Relaxed surfaces of In3Zr6N4 (P63/mmc)

Miller indices refer to the conventional cell with roughly a = 3.3 Å, c = 45.8 Å. A slab's termination, or an adsorbate's site, needn't be the most stable one. Unless it was free, the lattice is the bulk crystal's, which may come from another functional.

A (0001) slab (6 In, 8 N and 12 Zr atoms), relaxed in r2SCAN with the first 20 atoms held:
26
Lattice="3.2586 0 0 -1.6293 2.8221 0 0 0 58.4618" pbc="T T F"
Zr 0 1.881 12.606
N 0 0 13.915
Zr 1.629 0.941 15.215
In 0 1.881 17.703
Zr 1.629 0.941 20.191
N 0 0 21.491
Zr 0 1.881 22.8
N 1.629 0.941 24.114
Zr 0 0 25.41
In 0 1.881 27.906
In 1.629 0.941 30.556
Zr 0 0 33.052
N 0 1.881 34.348
Zr 1.629 0.941 35.662
N 0 0 36.971
Zr 0 1.881 38.271
In 1.629 0.941 40.759
Zr 0 1.881 43.246
N 0 0 44.546
Zr 1.629 0.941 45.856
In 0 1.881 7.489
Zr 0 0 9.97
N 1.629 0.941 11.302
N 0 1.881 47.16
Zr 0 0 48.492
In 1.629 0.941 50.973
